Relaxed structures: P4/mmm NbIr(110) on Fm-3m BaO(100)

1 cell of NbIr(110) on 1 of BaO(100), with [1-10] along [011]; the film is strained by +1.1% and −3.3% in the plane and +1.9% along its normal. The learned potential PET-MAD placed the film on the substrate, for up to three pairs of terminations. DFT then relaxed up to 6 Å on each side of the interface, with the rest of the substrate held and the rest of the film rigid, and the same atoms of each slab alone.

The interface (7 Ba, 6 Ir, 6 Nb and 7 O atoms), relaxed in r2SCAN+rVV10:
26
Lattice="3.9007 0 0 0 3.9007 0 0 0 43.2" pbc="T T F"
Ba 3.9 3.9 6.731
O 1.946 1.942 6.87
O 3.893 0.004 9.403
Ba 1.953 1.954 9.461
Ba 0 0 12.241
O 1.95 1.95 12.241
O 0 0 14.999
Ba 1.95 1.95 14.999
Ba 0 0 17.758
O 1.95 1.95 17.758
O 0.001 0.093 20.482
Ba 1.953 1.95 20.461
Ba 0.01 3.724 23.272
O 1.96 1.881 23.645
Nb 1.962 1.77 25.65
Ir 0.008 0.204 26.236
Nb 0.012 1.924 28.147
Ir 1.959 3.694 28.116
Nb 1.958 1.817 30.233
Ir 0.008 3.818 30.18
Nb 0.004 1.847 32.261
Ir 1.959 3.789 32.255
Nb 1.969 1.818 34.312
Ir 0.017 3.775 34.324
Ir 1.966 3.78 36.3
Nb 0.05 1.952 36.409

The strained slab of P4/mmm NbIr(110) alone (6 Ir and 6 Nb atoms), relaxed in r2SCAN+rVV10:
12
Lattice="3.9007 0 0 0 3.9007 0 0 0 24" pbc="T T F"
Nb 1.984 1.996 6.824
Ir 0.011 3.747 6.944
Nb 0.019 1.83 8.934
Ir 1.968 3.79 8.91
Nb 1.961 1.841 10.959
Ir 0.015 3.785 10.974
Nb 0.01 1.845 13.038
Ir 1.965 3.787 13.033
Nb 1.975 1.816 15.09
Ir 0.023 3.773 15.102
Ir 1.972 3.778 17.078
Nb 0.055 1.95 17.187
